Relaxed structures: amorphous Ge44Sb6Te29Se21

A learned potential made each cell by melting and quenching, and DFT then relaxed it at 0 K.

A cell of the glass, with its volume free (44 Ge, 6 Sb, 21 Se and 29 Te atoms), relaxed in r2SCAN+rVV10:
100
Lattice="14.3034 0 0 0 14.3034 0 0 0 14.3034" pbc="T T T"
Ge 4.788 11.447 0.305
Se 11.181 11.889 0.474
Ge 0.861 2.226 0.659
Ge 6.381 2.365 0.699
Ge 8.723 12.46 0.709
Se 0.201 4.5 0.845
Ge 1.291 13.003 0.806
Ge 11.771 9.465 1.065
Ge 6.089 6.102 1.25
Se 3.095 1.918 1.399
Se 11.143 5.688 1.574
Se 0.098 10.986 1.603
Ge 9.484 8.311 1.68
Ge 9.782 3.718 1.825
Se 7.978 10.351 1.849
Se 5.968 0.402 2.005
Ge 7.355 4.15 2.078
Ge 2.254 9.935 2.074
Te 13.935 0.474 2.162
Te 3.451 12.322 2.639
Te 9.561 14.196 2.634
Sb 2.513 6.976 2.667
Te 13.778 7.777 2.803
Ge 11.82 12.642 2.872
Te 5.31 7.475 3.277
Ge 12.269 5.839 3.725
Se 2.145 4.569 3.859
Te 8.653 7.154 3.986
Te 10.49 2.721 4.143
Se 6.232 3.628 4.126
Ge 6.581 1.231 4.223
Te 10.851 10.461 4.256
Ge 2.284 0.51 4.493
Ge 14.185 4.412 4.585
Te 7.014 12.049 4.668
Se 2.619 8.409 4.97
Se 1.757 12.412 4.997
Ge 13.372 2.048 5.193
Ge 0.062 8.876 5.226
Ge 8.604 14.283 5.173
Ge 10.815 6.884 5.602
Ge 8.375 9.858 5.732
Te 4.712 0.697 6.114
Ge 10.239 4.448 6.092
Sb 4.762 12.113 6.384
Te 12.037 13.712 6.516
Se 1.102 1.379 6.582
Te 14.173 6.368 6.558
Ge 2.55 6.624 6.702
Ge 11.682 11.011 6.817
Sb 4.237 4.503 7.079
Te 5.748 8.877 7.052
Ge 0.37 13.342 7.054
Sb 6.777 5.975 7.228
Te 12.332 3.399 7.368
Te 8.255 3.258 7.454
Se 9.334 11.23 7.765
Ge 1.199 10.01 8.085
Ge 10.728 1.292 8.23
Ge 9.233 8.992 8.936
Te 2.69 7.894 8.996
Te 13.178 9.108 9.105
Te 5.929 12.324 9.088
Ge 6.779 9.687 9.348
Te 1.244 3.705 9.423
Ge 0.176 6.424 9.546
Te 11.647 5.804 9.864
Te 0.801 13.765 9.858
Se 8.625 0.016 9.951
Ge 9.079 4.154 10.036
Sb 4.078 4.586 10.012
Te 5.091 1.897 10.126
Te 6.997 6.018 10.075
Ge 1.694 11.318 10.17
Se 11.432 11.99 10.463
Te 11.856 1.564 10.8
Ge 7.678 2.092 10.85
Ge 4.093 11.498 10.867
Ge 10.188 9.901 11.16
Te 5.127 9.128 11.385
Ge 13.984 3.06 11.469
Ge 13.601 8.913 11.714
Ge 13.256 13.187 11.88
Ge 9.865 13.41 11.906
Se 8.333 11.191 12.155
Te 0.931 6.855 12.303
Se 0.57 10.884 12.316
Ge 11.366 6.153 12.419
Se 1.047 1.504 12.688
Te 4.502 13.278 12.706
Se 9.488 4.747 12.989
Ge 13.492 4.976 13.02
Ge 11.446 8.633 12.953
Te 8.201 1.29 13.442
Sb 4.154 2.996 13.626
Te 7.687 7.449 13.899
Ge 6.854 10.04 13.948
Ge 10.566 2.665 13.954
Se 4.225 5.595 14.159
Se 3.359 9.558 14.199

A cell of the glass, with its volume free (44 Ge, 6 Sb, 21 Se and 29 Te atoms), relaxed in r2SCAN+rVV10:
100
Lattice="14.3589 0 0 0 14.3589 0 0 0 14.3589" pbc="T T T"
Te 13.505 0.691 0.147
Ge 10.744 4.53 0.139
Ge 8.697 2.775 0.297
Ge 10.992 0.017 0.356
Ge 9.589 6.845 0.431
Ge 2.592 5.906 0.53
Te 5.919 2.518 0.707
Ge 0.845 7.763 0.81
Ge 2.714 3.346 0.926
Sb 8.678 11.037 0.925
Se 7.427 13.337 0.974
Te 2.722 0.002 1.119
Te 11.313 11.989 1.273
Se 7.74 6.04 1.849
Ge 2.162 9.85 1.771
Se 0.427 3.856 2.047
Se 9.78 1.272 2.076
Te 10.735 8.374 2.268
Ge 5.741 8.798 2.352
Ge 13.541 1.816 2.472
Se 11.289 4.802 2.53
Se 0.491 11.364 2.638
Sb 4.888 0.822 2.744
Se 4.341 6.861 2.853
Te 4.59 11.132 3.061
Te 0.023 7.109 3.248
Ge 11.37 2.586 3.433
Ge 2.16 13.002 3.41
Ge 5.901 4.203 3.48
Ge 9.075 6.868 3.741
Ge 2.398 7.874 3.926
Te 3.514 2.927 4.027
Ge 7.405 8.719 4.215
Ge 7.699 14.245 4.2
Te 0.131 0.281 4.377
Se 7.744 2.49 4.403
Te 8.582 11.053 4.523
Ge 3.494 9.841 5.063
Ge 10.175 5.344 5.523
Se 10.023 14.149 5.506
Ge 10.664 9.496 5.563
Ge 10.2 2.549 5.808
Se 6.336 5.032 5.951
Se 5.932 13.762 6.031
Ge 0.896 2.354 6.072
Se 12.173 6.675 6.101
Sb 0.195 9.594 6.072
Te 12.507 11.617 6.051
Te 2.288 6.291 6.182
Te 5.693 8.936 6.339
Se 2.197 11.251 6.517
Ge 6.153 2.142 6.58
Ge 4.731 6.478 6.913
Te 12.688 1.621 7.09
Sb 7.248 11.971 7.374
Te 8.842 6.255 7.628
Te 2.388 0.665 7.674
Ge 9.091 13.928 7.726
Te 8.324 1.973 8.297
Ge 11.265 7.079 8.316
Te 9.978 9.551 8.296
Se 14.098 8.548 8.421
Ge 11.859 11.376 8.639
Ge 0.281 13.624 8.597
Se 4.857 2.882 8.971
Se 14.242 4.738 9.103
Se 4.914 6.575 9.339
Ge 12.907 2.806 9.39
Ge 6.776 8.362 9.424
Te 5.216 12.493 9.503
Te 10.893 13.553 9.595
Ge 6.682 4.574 9.722
Ge 2.223 2.305 10.025
Ge 13.705 10.374 9.952
Te 2.844 9.479 10.056
Ge 12.464 5.94 10.33
Ge 1.368 11.803 10.257
Te 10.861 3.809 10.589
Te 14.152 0.911 10.788
Ge 5.342 10.15 10.805
Ge 5.492 1.749 11.006
Te 8.281 6.83 11.12
Sb 7.211 14 11.059
Se 3.396 0.885 11.703
Ge 14.182 7.307 11.755
Se 12.748 9.349 11.838
Se 6.413 3.716 12.038
Ge 2.175 8.497 12.548
Te 9.108 10.628 12.496
Te 9.573 1.046 12.74
Te 1.68 4.375 12.73
Te 1.128 12.307 12.826
Te 4.398 6.977 13.139
Ge 8.263 8.287 13.247
Ge 5.121 10.896 13.178
Sb 5.63 13.497 13.484
Ge 2.779 10.556 13.789
Ge 13.661 4.122 14.044
Se 13.242 6.727 14.037
Ge 6.031 8.835 14.228

A cell of the glass, with its volume free (44 Ge, 6 Sb, 21 Se and 29 Te atoms), relaxed in r2SCAN+rVV10:
100
Lattice="14.3116 0 0 0 14.3116 0 0 0 14.3116" pbc="T T T"
Te 11.575 0.279 0.051
Sb 5.362 12.814 0.309
Te 6.334 4.82 0.505
Te 10.204 3.847 0.643
Ge 4.041 0.906 0.814
Se 0.047 11.653 0.856
Ge 13.725 5.823 1.122
Te 2.225 6.092 1.246
Ge 7.649 2.649 1.369
Te 1.511 0.574 1.466
Ge 14.011 9.359 1.734
Se 10.544 11.251 1.69
Ge 12.363 12.776 1.753
Te 4.044 9.654 1.854
Se 7.496 13.355 1.862
Ge 9.971 7.646 2.15
Ge 2.202 12.426 2.31
Ge 5.638 7.479 2.516
Se 5.002 2.194 2.688
Ge 11.697 9.383 2.666
Ge 10.105 5.222 2.924
Te 13.723 2.916 3.123
Sb 1.678 8.155 3.273
Te 7.9 8.954 3.304
Ge 6.48 0.497 3.83
Te 10.172 1.166 3.79
Te 13.496 6.714 3.915
Se 4.658 13.015 3.964
Ge 11.428 3.466 4.13
Te 7.771 4.856 4.137
Sb 12.831 13.82 4.226
Ge 2.777 2.111 4.266
Se 2.694 4.554 4.441
Te 0.803 11.932 4.708
Se 4.984 7.31 4.998
Se 11.339 9.588 5.001
Ge 0.327 4.496 5.141
Ge 3.537 9.398 5.377
Ge 7.499 7.338 5.465
Ge 11.406 11.91 5.56
Sb 5.91 10.654 6.004
Ge 3.945 13.77 6.139
Te 9.023 12.729 6.218
Se 4.52 1.85 6.295
Ge 10.39 0.819 6.514
Se 0.797 1.45 6.59
Te 11.387 4.274 6.58
Se 8.173 1.931 6.849
Ge 8.702 4.457 6.781
Ge 1.546 13.403 6.876
Se 2.396 8.66 7.446
Se 5.411 12.649 7.628
Ge 12.904 8.917 7.825
Ge 2.657 2.218 7.896
Sb 2.351 4.924 7.86
Te 12.581 11.734 7.941
Te 10.085 8.89 8.141
Te 5.149 5.53 8.336
Ge 7.944 7.213 8.559
Te 6.298 9.451 8.573
Ge 4.112 7.972 8.917
Ge 12.944 0.564 8.992
Ge 9.934 11.953 9.134
Ge 8.621 2.19 9.227
Ge 1.853 12.436 9.421
Te 3.43 0.384 9.698
Ge 13.394 6.211 9.688
Se 6.337 2.22 9.927
Te 9.978 4.33 9.93
Se 13.525 2.9 9.963
Te 10.343 0.323 10.132
Se 13.427 8.736 10.239
Sb 1.598 5.5 10.611
Ge 10.814 8.464 10.819
Te 7.208 12.555 10.774
Te 14.11 13.338 10.93
Ge 5.592 4.316 10.979
Se 7.995 7.65 11.02
Ge 2.86 7.855 11.072
Ge 7.985 5.269 11.371
Ge 1.119 2.93 11.601
Ge 5.712 10.116 11.717
Te 11.041 11.115 11.795
Te 12.152 5.828 12.035
Te 3.333 11.53 12.148
Ge 2.221 0.756 12.176
Ge 12.23 3.113 12.212
Ge 5.702 0.087 12.294
Ge 1.364 9.59 12.434
Te 4.85 7.44 12.736
Ge 8.707 11.786 12.742
Te 7.896 1.517 13.117
Se 3.927 2.444 13.274
Se 14.298 3.162 13.67
Ge 8.583 5.502 13.749
Te 7.117 10.193 14.047
Se 9.681 7.607 14.122
Se 13.487 8.036 14.157
Ge 2.841 8.324 14.2
Ge 9.047 13.794 14.242

A cell of the glass, with its volume free (44 Ge, 6 Sb, 21 Se and 29 Te atoms), relaxed in r2SCAN+rVV10:
100
Lattice="14.1973 0 0 0 14.1973 0 0 0 14.1973" pbc="T T T"
Ge 1.653 11.75 0.107
Se 8.284 13.671 0.096
Sb 11.477 4.112 0.53
Te 8.895 9.347 0.488
Se 0.223 1.986 0.571
Te 1.458 7.972 0.607
Se 5.549 7.197 0.777
Te 6.536 3.158 1.065
Ge 11.876 11.914 1.198
Te 3.982 0.345 1.61
Ge 2.449 2.491 1.558
Te 9.438 5.667 1.621
Ge 5.794 11.068 1.91
Te 10.675 1.735 2.078
Ge 3.55 6.453 2.12
Ge 7.603 12.768 2.145
Te 12.112 9.394 2.251
Te 13.532 5.137 2.527
Ge 1.394 11.64 2.52
Sb 6.775 8.683 2.609
Ge 0.489 9.338 2.738
Te 13.507 13.257 2.836
Ge 5.423 4.746 2.906
Ge 8.758 3.501 3.32
Ge 3.781 11.252 3.366
Se 9.462 11.918 3.473
Te 7.051 0.548 3.787
Ge 11.369 6.292 3.847
Ge 2.182 2.999 4.064
Te 4.043 8.694 4.056
Ge 12.248 2.558 4.169
Se 4.623 2.886 4.477
Se 7.023 5.585 4.603
Ge 1.297 5.295 4.841
Ge 1.258 8.153 4.862
Te 1.535 0.688 5.074
Se 10.607 4.247 5.126
Ge 9.02 13.672 5.122
Se 4.666 12.481 5.247
Sb 11.587 9.973 5.426
Ge 7.173 10.484 5.38
Ge 11.072 0.826 5.719
Te 9.174 8.513 5.693
Te 12.924 7.526 5.871
Se 12.53 13.187 6.339
Te 1.301 10.493 6.395
Sb 5.605 4.341 6.534
Te 14.066 3.974 6.806
Te 3.21 6.302 6.794
Se 7.45 2.21 6.893
Ge 3.788 11.12 7.004
Te 8.1 12.36 7.214
Ge 1.028 1.508 7.526
Te 5.72 9.249 7.453
Ge 9.057 5.824 7.682
Ge 5.872 0.407 7.991
Te 10.978 1.746 8.254
Te 3.547 2.391 8.305
Se 11.614 10.196 8.378
Ge 8.854 3.367 8.523
Ge 1.603 5.128 8.515
Se 11.283 6.101 8.551
Ge 11.773 12.63 8.557
Ge 8.328 9.419 8.715
Se 3.631 12.576 8.882
Sb 5.601 6.102 9.438
Te 0.273 7.313 9.417
Ge 13.945 10.271 9.447
Ge 2.775 8.513 9.488
Ge 9.748 13.778 9.597
Se 13.996 12.994 9.669
Se 8.03 7.018 9.838
Se 6.638 0.49 10.342
Ge 2.673 3.849 10.45
Ge 10.978 4.533 10.401
Ge 4.603 10.919 10.438
Ge 7.689 2.622 10.603
Te 14.071 3.329 10.992
Te 8.118 11.041 10.988
Se 4.055 7.232 11.176
Se 2.211 10.25 11.285
Te 5.669 4.072 11.401
Se 2.796 0.922 11.841
Ge 13.324 13.405 11.937
Te 10.944 0.173 12.02
Te 12.655 9.663 11.955
Ge 13.78 7.056 12.155
Ge 0.514 1.225 12.413
Te 11.165 6.335 12.355
Se 5.127 12.5 12.479
Se 8.974 2.929 12.617
Sb 7.118 8.917 12.565
Ge 9.843 11.955 13.463
Ge 3.185 13.502 13.549
Ge 7.658 4.929 13.572
Ge 2.872 9.801 13.588
Ge 13.549 11.565 13.552
Ge 0.27 4.481 13.758
Ge 5.261 10.417 13.788
Te 3.055 4.456 14.076

A cell of the glass, with its volume free (44 Ge, 6 Sb, 21 Se and 29 Te atoms), relaxed in r2SCAN+rVV10:
100
Lattice="14.4932 0 0 0 14.4932 0 0 0 14.4932" pbc="T T T"
Te 0.303 1.038 0.013
Se 12.679 9.239 0.132
Te 4.53 1.324 0.48
Te 7.92 13.716 0.587
Se 4.927 10.156 0.727
Te 7.232 6.848 0.769
Ge 13.572 7.068 0.949
Ge 9.451 5.437 1.139
Ge 8.33 3.123 1.205
Ge 10.557 9.335 1.273
Te 1.146 12.075 1.313
Se 12.004 13.073 1.418
Ge 2.178 1.828 1.596
Te 1.815 4.416 1.559
Sb 5.646 3.564 1.794
Ge 2.897 10.345 1.895
Te 1.518 8.072 2.081
Se 11.74 3.316 2.502
Ge 10.598 11.499 2.532
Ge 10.273 7.24 2.63
Ge 14.099 10.029 2.614
Ge 8.387 12.513 2.842
Se 7.095 10.46 3.04
Ge 9.736 2.414 3.341
Te 12.728 7.059 3.46
Te 4.997 6.795 3.838
Se 2.324 1.356 3.893
Ge 13.762 2.918 3.949
Te 5.925 2.231 4.25
Ge 3.311 10.589 4.328
Se 13.188 0.49 4.431
Ge 0.99 13.769 4.36
Ge 8 3.803 4.668
Ge 9.085 7.663 4.728
Te 11.638 11.095 4.844
Se 4.253 12.697 4.803
Ge 8.048 9.832 5.143
Sb 7.748 13.561 5.204
Te 0.91 10.082 5.252
Ge 9.691 0.878 5.527
Ge 4.396 8.727 5.5
Ge 3.219 4.19 5.557
Te 0.952 5.866 5.587
Sb 7.108 6.127 5.626
Te 12.374 3.616 6.262
Sb 9.433 11.648 6.538
Te 10.854 7.288 6.579
Ge 2.523 7.618 6.849
Se 6.342 9.253 6.787
Ge 13.194 1.067 6.901
Te 8.455 2.696 7.032
Ge 3.694 12.862 7.15
Se 2.394 2.455 7.208
Ge 14.221 11.583 7.219
Te 1.252 13.832 7.321
Se 11.017 14.471 7.317
Te 4.311 5.715 7.64
Ge 13.851 5.359 7.768
Ge 4.919 2.367 7.956
Ge 10.088 4.709 8.156
Se 3.761 10.726 8.214
Te 5.503 14.213 8.376
Ge 9.249 8.039 8.72
Ge 0.971 3.654 8.819
Se 1.285 8.13 8.85
Ge 1.44 10.561 8.775
Se 8.032 5.803 9.083
Se 11.774 10.647 9.207
Ge 2.942 4.881 9.748
Se 5.252 7.899 10.069
Se 11.147 7.172 10.198
Sb 12.418 12.99 10.153
Te 0.142 1.891 10.549
Te 10.917 3.392 10.497
Te 4.642 3.095 10.597
Te 7.635 10.744 10.57
Ge 3.447 6.886 11.189
Ge 1.54 11.158 11.208
Te 8.369 14.357 11.248
Ge 12.082 9.27 11.31
Ge 9.436 5.654 11.409
Ge 6.274 8.986 11.933
Ge 9.898 10.482 11.928
Te 3.66 12.489 11.982
Ge 10.404 12.889 11.957
Ge 9.536 1.99 12.214
Te 0.015 5.516 12.216
Sb 2.271 1.715 12.441
Te 14.001 12.252 12.382
Te 2.001 8.803 12.55
Ge 4.296 10.149 12.929
Ge 8.193 7.732 12.99
Se 7.785 3.193 13.324
Ge 2.052 4.34 13.409
Te 4.212 5.86 13.451
Se 10.969 5.852 13.786
Se 11.159 1.538 13.898
Se 8.845 9.968 14.119
Ge 10.448 13.79 14.26
Ge 13.147 4.689 14.429

A cell of the glass, with its volume free (44 Ge, 6 Sb, 21 Se and 29 Te atoms), relaxed in r2SCAN+rVV10:
100
Lattice="14.3959 0 0 0 14.3959 0 0 0 14.3959" pbc="T T T"
Ge 11.781 7.365 0.086
Te 2.45 4.752 0.235
Ge 1.953 11.027 0.197
Te 9.492 2.067 0.263
Te 10.006 9.12 0.678
Te 3.872 12.802 0.938
Se 7.959 6.067 1.136
Ge 11.782 11.494 1.193
Se 12.845 13.997 1.192
Se 5.517 9.121 1.291
Te 5.438 2.39 1.381
Ge 5.624 6.545 1.769
Ge 3.154 9.488 1.948
Ge 11.13 1.044 2.064
Te 13.119 6.486 2.136
Ge 11.422 4.532 2.173
Se 1.376 1.252 2.311
Ge 4.039 4.432 2.445
Te 13.962 10.507 2.674
Se 2.275 7.39 2.928
Ge 9.152 5.302 3.013
Ge 2.693 13.748 3.016
Se 12.427 2.694 3.243
Te 7.926 10.958 3.201
Ge 10.448 11.883 3.43
Ge 2.329 2.983 3.657
Te 9.618 14.34 3.838
Te 7.616 3.465 4.12
Ge 5.842 7.141 4.148
Se 3.671 10.419 4.189
Ge 0.769 12.439 4.174
Te 4.888 0.01 4.324
Te 9.91 7.348 4.583
Ge 7.678 8.719 4.601
Se 13.544 14.104 4.738
Ge 3.651 8.079 4.759
Te 0.608 4.538 4.914
Ge 13.125 9.45 5.117
Ge 3.482 1.831 5.469
Ge 6.272 5.167 5.562
Se 11.177 11.055 5.649
Sb 6.273 11.71 5.901
Te 10.545 3.639 6.194
Te 0.675 11.048 6.442
Ge 4.428 3.822 6.512
Ge 12.84 12.748 6.627
Se 7.214 9.45 6.82
Ge 2.302 5.047 6.881
Te 8.189 13.62 6.905
Te 13.081 6.696 7.057
Te 2.652 7.635 7.129
Te 2.241 0.339 7.219
Ge 10.232 6.204 7.39
Ge 0 2.309 7.632
Se 7.357 5.934 7.563
Ge 12.622 4.15 7.846
Ge 11.521 0.127 8.115
Se 4.742 11.676 8.126
Sb 4.795 0.084 8.537
Ge 9.667 2.502 8.523
Te 10.308 9.149 8.566
Ge 12.991 8.866 8.773
Ge 7.494 3.879 8.899
Te 4.914 3.224 8.97
Te 1.366 4.117 9.146
Ge 8.189 12.93 9.413
Se 13.358 0.964 9.518
Te 10.922 4.459 9.884
Sb 6.464 10.889 9.951
Te 10.791 12.637 9.955
Sb 0.851 12.777 10.395
Ge 6.753 7.255 10.452
Te 2.402 10.2 10.507
Te 7.489 0.662 10.77
Se 12.711 7.311 10.79
Te 4.032 6.42 10.862
Ge 1.52 7.611 10.895
Ge 10.158 7.941 10.904
Sb 3.375 14.146 10.995
Se 7.631 4.912 11.102
Ge 5.196 12.299 11.892
Ge 10.353 0.127 11.98
Se 4.912 2.523 12.135
Ge 10.306 10.144 12.55
Se 7.204 8.342 12.651
Se 12.751 10.735 12.667
Ge 3.675 10.532 12.793
Ge 13.295 8.442 12.862
Se 0.606 13.586 12.869
Ge 6.768 13.893 13.134
Ge 12.745 0.132 13.156
Se 10.581 5.741 13.194
Te 13.526 2.7 13.253
Ge 6.479 3.955 13.433
Se 1.112 7.832 13.357
Ge 4.939 8.433 13.388
Ge 4.667 5.889 13.54
Te 9.252 12.572 13.549
Sb 3.245 1.975 14.039
Ge 11.405 3.781 14.242
